Relaxed structures from a DFT study of Ga at the Σ5 (310)[001] symmetric tilt grain boundary in fcc Ag

They can include metastable forms and reference structures, such as a clean host or a free molecule. Learned potentials proposed many of the starting structures, and made any amorphous part.

A slab (Ag159Ga), relaxed in r2SCAN with the first 24 atoms held:
160
Lattice="8.2101 6.4907 0 -8.2101 6.4907 0 0 0 38.35" pbc="T T F"
Ag -5.134 4.865 18.027
Ag -1.029 4.865 18.027
Ag 3.076 4.865 18.027
Ag -1.029 11.356 18.027
Ag -7.186 6.85 18.503
Ag -3.081 6.85 18.503
Ag 1.024 6.85 18.503
Ag 5.129 6.85 18.503
Ag -1.029 2.144 19.806
Ag -3.081 4.26 19.82
Ag 1.024 4.26 19.82
Ag 5.129 4.26 19.82
Ag -5.134 8.636 19.806
Ag -1.029 8.635 19.806
Ag 3.076 8.635 19.806
Ag 1.024 10.751 19.82
Ag -7.186 6.856 21.146
Ag -3.081 6.855 21.146
Ag 1.024 6.855 21.146
Ag 5.129 6.855 21.146
Ag -5.134 4.872 21.617
Ag -1.029 4.872 21.617
Ag 3.076 4.873 21.617
Ag -1.029 11.363 21.617
Ag -1.027 2.334 6.465
Ag -5.132 8.822 6.466
Ag -1.028 8.821 6.465
Ag 3.078 8.823 6.467
Ag -3.08 4.231 7.038
Ag 1.025 4.231 7.037
Ag 5.13 4.229 7.037
Ag 1.024 10.72 7.038
Ag -5.134 6.154 7.584
Ag -1.028 6.153 7.582
Ag 3.077 6.154 7.583
Ag 7.182 6.154 7.582
Ag 1.024 1.571 8.215
Ag -3.08 8.061 8.215
Ag 1.024 8.061 8.215
Ag 5.13 8.062 8.215
Ag -1.028 3.594 8.94
Ag 3.077 3.594 8.941
Ag -1.029 10.084 8.94
Ag 3.077 10.085 8.941
Ag -3.08 5.543 9.576
Ag 1.025 5.542 9.576
Ag 5.13 5.542 9.575
Ag 1.024 12.033 9.575
Ag -1.029 0.987 10.205
Ag -5.134 7.477 10.205
Ag -1.029 7.478 10.206
Ag 3.077 7.478 10.205
Ag -3.08 2.918 10.857
Ag 1.024 2.917 10.857
Ag -3.08 9.408 10.858
Ag 1.024 9.409 10.858
Ag -5.133 4.868 11.515
Ag -1.027 4.869 11.513
Ag 3.079 4.868 11.515
Ag -1.027 11.358 11.515
Ag -7.186 6.819 12.167
Ag -3.08 6.819 12.168
Ag 1.026 6.819 12.167
Ag 5.131 6.819 12.166
Ag -1.026 2.274 12.814
Ag -5.132 8.764 12.813
Ag -1.027 8.764 12.815
Ag 3.079 8.764 12.812
Ag -3.079 4.217 13.461
Ag 1.026 4.218 13.461
Ag 5.131 4.217 13.462
Ag 1.026 10.708 13.462
Ag -5.132 6.169 14.11
Ag -1.026 6.169 14.108
Ag 3.079 6.17 14.11
Ag 7.183 6.17 14.112
Ag 1.025 1.63 14.769
Ag -3.08 8.12 14.77
Ag 1.026 8.121 14.769
Ag 5.13 8.12 14.77
Ag -1.029 3.577 15.417
Ag 3.076 3.578 15.417
Ag -1.028 10.068 15.417
Ag 3.077 10.068 15.416
Ag -3.081 5.499 16.042
Ag 1.024 5.5 16.043
Ag 5.129 5.499 16.044
Ag 1.024 11.99 16.044
Ag -1.028 1.013 16.705
Ag -5.133 7.501 16.702
Ag -1.029 7.501 16.7
Ag 3.076 7.501 16.703
Ag -3.082 2.916 17.394
Ag 1.024 2.917 17.393
Ag -3.081 9.407 17.393
Ag 1.023 9.407 17.394
Ag -3.086 2.922 22.246
Ag 1.027 2.922 22.245
Ag -3.086 9.414 22.245
Ag 1.023 9.415 22.246
Ag -1.029 1.017 22.935
Ag -5.135 7.506 22.938
Ag -1.03 7.511 22.932
Ag 3.076 7.505 22.938
Ag -3.083 5.505 23.608
Ag 1.027 5.505 23.607
Ag 5.13 5.501 23.604
Ag 1.023 11.991 23.603
Ag -1.028 3.589 24.209
Ag 3.077 3.582 24.228
Ag -1.029 10.072 24.229
Ag 3.077 10.073 24.227
Ag 1.026 1.633 24.865
Ag -3.081 8.128 24.866
Ag 1.025 8.128 24.862
Ag 5.128 8.124 24.866
Ag -5.136 6.176 25.537
Ag -1.028 6.186 25.531
Ag 3.079 6.175 25.538
Ag 7.18 6.177 25.538
Ag -3.08 4.229 26.183
Ag 1.021 4.228 26.185
Ag 5.129 4.223 26.191
Ag 1.021 10.716 26.189
Ag -1.029 2.298 26.787
Ag -5.137 8.77 26.823
Ag -1.03 8.775 26.83
Ag 3.077 8.77 26.825
Ag -7.181 6.816 27.485
Ag -3.085 6.827 27.48
Ag 1.023 6.828 27.48
Ag 5.12 6.815 27.483
Ag -5.127 4.885 28.145
Ag -1.03 4.895 28.135
Ag 3.064 4.886 28.144
Ag -1.031 11.379 28.155
Ag -3.084 2.956 28.773
Ag 1.023 2.956 28.773
Ag -3.093 9.441 28.776
Ag 1.029 9.442 28.776
Ag -1.03 1.033 29.327
Ag -5.142 7.497 29.405
Ag -1.033 7.511 29.403
Ag 3.081 7.497 29.405
Ag 5.101 5.45 30.143
Ag -3.076 5.482 30.122
Ag 1.015 5.482 30.122
Ag 1.046 11.94 30.146
Ag 3.035 3.546 30.778
Ag -1.032 3.577 30.756
Ag 3.112 10.038 30.775
Ag -1.031 10.074 30.791
Ag 0.966 1.584 31.301
Ag -3.08 8.145 31.305
Ag 1.018 8.146 31.304
Ag 5.182 8.075 31.299
Ga 7.176 6.203 31.672
Ag -5.11 6.237 31.878
Ag -1.03 6.241 31.875
Ag 3.048 6.24 31.879

A slab (Ag159Ga), relaxed in r2SCAN with the first 24 atoms held:
160
Lattice="8.2101 6.4907 0 -8.2101 6.4907 0 0 0 38.35" pbc="T T F"
Ag -5.134 4.865 18.027
Ag -1.029 4.865 18.027
Ag 3.076 4.865 18.027
Ag -1.029 11.356 18.027
Ag -7.186 6.85 18.503
Ag -3.081 6.85 18.503
Ag 1.024 6.85 18.503
Ag 5.129 6.85 18.503
Ag -1.029 2.144 19.806
Ag -3.081 4.26 19.82
Ag 1.024 4.26 19.82
Ag 5.129 4.26 19.82
Ag -5.134 8.636 19.806
Ag -1.029 8.635 19.806
Ag 3.076 8.635 19.806
Ag 1.024 10.751 19.82
Ag -7.186 6.856 21.146
Ag -3.081 6.855 21.146
Ag 1.024 6.855 21.146
Ag 5.129 6.855 21.146
Ag -5.134 4.872 21.617
Ag -1.029 4.872 21.617
Ag 3.076 4.873 21.617
Ag -1.029 11.363 21.617
Ag -1.029 2.331 6.468
Ag -5.132 8.822 6.471
Ag -1.028 8.824 6.471
Ag 3.077 8.822 6.468
Ag -3.081 4.229 7.04
Ag 1.024 4.229 7.042
Ag 5.129 4.231 7.042
Ag 1.024 10.721 7.041
Ag -5.133 6.154 7.586
Ag -1.029 6.154 7.587
Ag 3.076 6.154 7.587
Ag 7.181 6.154 7.586
Ag 1.023 1.571 8.217
Ag -3.081 8.063 8.22
Ag 1.024 8.062 8.219
Ag 5.128 8.062 8.218
Ag -1.029 3.594 8.942
Ag 3.076 3.594 8.944
Ag -1.029 10.086 8.944
Ag 3.076 10.085 8.942
Ag -3.081 5.542 9.577
Ag 1.024 5.543 9.578
Ag 5.13 5.544 9.579
Ag 1.024 12.034 9.578
Ag -1.03 0.988 10.207
Ag -5.135 7.478 10.207
Ag -1.029 7.478 10.208
Ag 3.076 7.478 10.208
Ag -3.081 2.918 10.859
Ag 1.024 2.918 10.859
Ag -3.081 9.409 10.861
Ag 1.025 9.409 10.86
Ag -5.132 4.869 11.516
Ag -1.028 4.868 11.516
Ag 3.078 4.869 11.517
Ag -1.027 11.36 11.517
Ag -7.185 6.819 12.168
Ag -3.08 6.819 12.167
Ag 1.025 6.819 12.169
Ag 5.13 6.819 12.17
Ag -1.027 2.274 12.815
Ag -5.132 8.765 12.815
Ag -1.026 8.765 12.815
Ag 3.078 8.765 12.815
Ag -3.08 4.217 13.463
Ag 1.024 4.217 13.462
Ag 5.131 4.218 13.465
Ag 1.026 10.708 13.463
Ag -5.132 6.17 14.112
Ag -1.027 6.17 14.111
Ag 3.079 6.169 14.112
Ag 7.184 6.169 14.111
Ag 1.025 1.63 14.77
Ag -3.08 8.12 14.77
Ag 1.025 8.12 14.771
Ag 5.13 8.121 14.772
Ag -1.029 3.577 15.417
Ag 3.076 3.577 15.416
Ag -1.028 10.068 15.417
Ag 3.077 10.068 15.418
Ag -3.082 5.499 16.044
Ag 1.023 5.499 16.043
Ag 5.129 5.499 16.045
Ag 1.025 11.99 16.044
Ag -1.029 1.011 16.703
Ag -5.134 7.503 16.704
Ag -1.029 7.502 16.703
Ag 3.076 7.501 16.701
Ag -3.081 2.916 17.393
Ag 1.023 2.916 17.394
Ag -3.081 9.408 17.392
Ag 1.024 9.407 17.394
Ag -3.085 2.923 22.246
Ag 1.021 2.924 22.245
Ag -3.082 9.413 22.248
Ag 1.023 9.414 22.244
Ag -1.032 1.017 22.934
Ag -5.135 7.509 22.933
Ag -1.029 7.506 22.934
Ag 3.077 7.508 22.935
Ag -3.082 5.503 23.605
Ag 1.022 5.503 23.607
Ag 5.13 5.503 23.603
Ag 1.025 11.994 23.606
Ag -1.03 3.582 24.228
Ag 3.076 3.584 24.223
Ag -1.028 10.072 24.223
Ag 3.078 10.073 24.229
Ag 1.023 1.635 24.86
Ag -3.082 8.125 24.868
Ag 1.026 8.126 24.861
Ag 5.13 8.129 24.868
Ag -5.134 6.179 25.536
Ag -1.03 6.18 25.536
Ag 3.08 6.175 25.531
Ag 7.179 6.174 25.532
Ag -3.082 4.228 26.191
Ag 1.023 4.226 26.186
Ag 5.128 4.222 26.185
Ag 1.024 10.714 26.185
Ag -1.027 2.278 26.826
Ag -5.143 8.775 26.812
Ag -1.022 8.777 26.813
Ag 3.073 8.768 26.825
Ag -7.203 6.818 27.474
Ag -3.084 6.822 27.479
Ag 1.035 6.817 27.475
Ag 5.129 6.816 27.474
Ag -5.151 4.882 28.14
Ag -1.018 4.883 28.143
Ag 3.071 4.882 28.155
Ag -1.027 11.373 28.153
Ag -3.085 2.941 28.764
Ag 1.024 2.957 28.781
Ag -3.084 9.427 28.763
Ag 1.019 9.449 28.78
Ag -1.029 1.005 29.4
Ag -5.155 7.496 29.362
Ag -1.013 7.498 29.361
Ag 3.071 7.496 29.401
Ag -3.085 5.47 30.084
Ag 5.127 5.485 30.107
Ag 1.02 5.457 30.163
Ag 1.022 11.951 30.163
Ag 3.119 3.525 30.783
Ag -1.041 3.581 30.768
Ag -1.079 10.017 30.785
Ag 3.083 10.071 30.769
Ga -3.087 8.11 31.211
Ag 1.001 1.642 31.303
Ag 1.04 8.132 31.301
Ag 5.127 8.133 31.301
Ag -5.069 6.312 31.848
Ag -1.1 6.314 31.846
Ag 3.087 6.214 31.871
Ag 7.166 6.215 31.872

A slab (Ag160), relaxed in r2SCAN with the first 24 atoms held:
160
Lattice="8.2101 6.4907 0 -8.2101 6.4907 0 0 0 38.35" pbc="T T F"
Ag -5.134 4.865 18.027
Ag -1.029 4.865 18.027
Ag 3.076 4.865 18.027
Ag -1.029 11.356 18.027
Ag -7.186 6.85 18.503
Ag -3.081 6.85 18.503
Ag 1.024 6.85 18.503
Ag 5.129 6.85 18.503
Ag -1.029 2.144 19.806
Ag -3.081 4.26 19.82
Ag 1.024 4.26 19.82
Ag 5.129 4.26 19.82
Ag -5.134 8.636 19.806
Ag -1.029 8.635 19.806
Ag 3.076 8.635 19.806
Ag 1.024 10.751 19.82
Ag -7.186 6.856 21.146
Ag -3.081 6.855 21.146
Ag 1.024 6.855 21.146
Ag 5.129 6.855 21.146
Ag -5.134 4.872 21.617
Ag -1.029 4.872 21.617
Ag 3.076 4.873 21.617
Ag -1.029 11.363 21.617
Ag -1.029 2.337 6.467
Ag -5.134 8.828 6.467
Ag -1.029 8.828 6.467
Ag 3.077 8.828 6.467
Ag -3.081 4.236 7.038
Ag 1.024 4.236 7.038
Ag 5.129 4.236 7.038
Ag 1.024 10.726 7.038
Ag -5.134 6.159 7.583
Ag -1.029 6.159 7.583
Ag 3.076 6.159 7.583
Ag 7.181 6.159 7.583
Ag 1.023 1.576 8.216
Ag -3.082 8.067 8.216
Ag 1.023 8.067 8.216
Ag 5.129 8.067 8.216
Ag -1.029 3.599 8.941
Ag 3.076 3.599 8.941
Ag -1.029 10.09 8.941
Ag 3.076 10.09 8.941
Ag -3.081 5.547 9.575
Ag 1.024 5.547 9.576
Ag 5.129 5.547 9.576
Ag 1.024 12.038 9.576
Ag -1.029 0.992 10.206
Ag -5.135 7.483 10.205
Ag -1.029 7.482 10.205
Ag 3.076 7.483 10.205
Ag -3.081 2.922 10.858
Ag 1.024 2.922 10.858
Ag -3.081 9.413 10.858
Ag 1.024 9.413 10.858
Ag -5.133 4.872 11.514
Ag -1.028 4.872 11.514
Ag 3.078 4.872 11.514
Ag -1.028 11.363 11.514
Ag -7.185 6.822 12.167
Ag -3.08 6.822 12.166
Ag 1.025 6.822 12.166
Ag 5.13 6.822 12.166
Ag -1.027 2.277 12.814
Ag -5.132 8.768 12.814
Ag -1.027 8.768 12.814
Ag 3.078 8.768 12.814
Ag -3.08 4.22 13.462
Ag 1.025 4.22 13.462
Ag 5.131 4.22 13.462
Ag 1.025 10.711 13.462
Ag -5.132 6.171 14.11
Ag -1.027 6.171 14.11
Ag 3.078 6.171 14.11
Ag 7.183 6.171 14.11
Ag 1.025 1.631 14.769
Ag -3.08 8.122 14.769
Ag 1.025 8.122 14.769
Ag 5.13 8.122 14.769
Ag -1.029 3.579 15.416
Ag 3.076 3.579 15.416
Ag -1.029 10.069 15.416
Ag 3.076 10.069 15.416
Ag -3.081 5.5 16.044
Ag 1.024 5.5 16.044
Ag 5.129 5.5 16.044
Ag 1.024 11.991 16.044
Ag -1.029 1.013 16.702
Ag -5.134 7.504 16.702
Ag -1.029 7.503 16.702
Ag 3.076 7.503 16.702
Ag -3.081 2.917 17.392
Ag 1.024 2.917 17.392
Ag -3.081 9.408 17.392
Ag 1.024 9.408 17.392
Ag -3.083 2.924 22.244
Ag 1.022 2.924 22.245
Ag -3.083 9.415 22.244
Ag 1.022 9.415 22.245
Ag -1.03 1.019 22.932
Ag -5.134 7.51 22.932
Ag -1.029 7.51 22.933
Ag 3.076 7.51 22.933
Ag -3.081 5.504 23.605
Ag 1.024 5.504 23.605
Ag 5.129 5.504 23.605
Ag 1.024 11.994 23.605
Ag -1.028 3.582 24.227
Ag 3.078 3.582 24.227
Ag -1.028 10.072 24.228
Ag 3.077 10.072 24.228
Ag 1.024 1.636 24.864
Ag -3.081 8.127 24.864
Ag 1.024 8.126 24.865
Ag 5.129 8.127 24.864
Ag -5.134 6.179 25.532
Ag -1.029 6.179 25.532
Ag 3.076 6.179 25.533
Ag 7.181 6.179 25.532
Ag -3.083 4.226 26.187
Ag 1.022 4.226 26.187
Ag 5.127 4.226 26.187
Ag 1.022 10.717 26.187
Ag -1.031 2.28 26.824
Ag -5.136 8.771 26.824
Ag -1.031 8.771 26.824
Ag 3.074 8.771 26.824
Ag -7.19 6.824 27.478
Ag -3.085 6.823 27.478
Ag 1.02 6.823 27.479
Ag 5.125 6.823 27.478
Ag -5.138 4.889 28.14
Ag -1.033 4.89 28.141
Ag 3.072 4.89 28.141
Ag -1.032 11.38 28.141
Ag -3.085 2.953 28.77
Ag 1.02 2.953 28.77
Ag -3.085 9.444 28.77
Ag 1.02 9.443 28.77
Ag -1.033 1.005 29.398
Ag -5.138 7.495 29.398
Ag -1.033 7.495 29.398
Ag 3.072 7.495 29.398
Ag -3.086 5.471 30.126
Ag 1.02 5.471 30.129
Ag 5.126 5.471 30.126
Ag 1.02 11.962 30.126
Ag -1.033 3.564 30.762
Ag 3.071 3.564 30.762
Ag -1.033 10.053 30.762
Ag 3.072 10.053 30.762
Ag 1.02 1.638 31.3
Ag -3.087 8.13 31.301
Ag 1.02 8.128 31.302
Ag 5.127 8.13 31.301
Ag -5.138 6.232 31.872
Ag -1.036 6.233 31.873
Ag 3.075 6.233 31.873
Ag 7.178 6.232 31.872
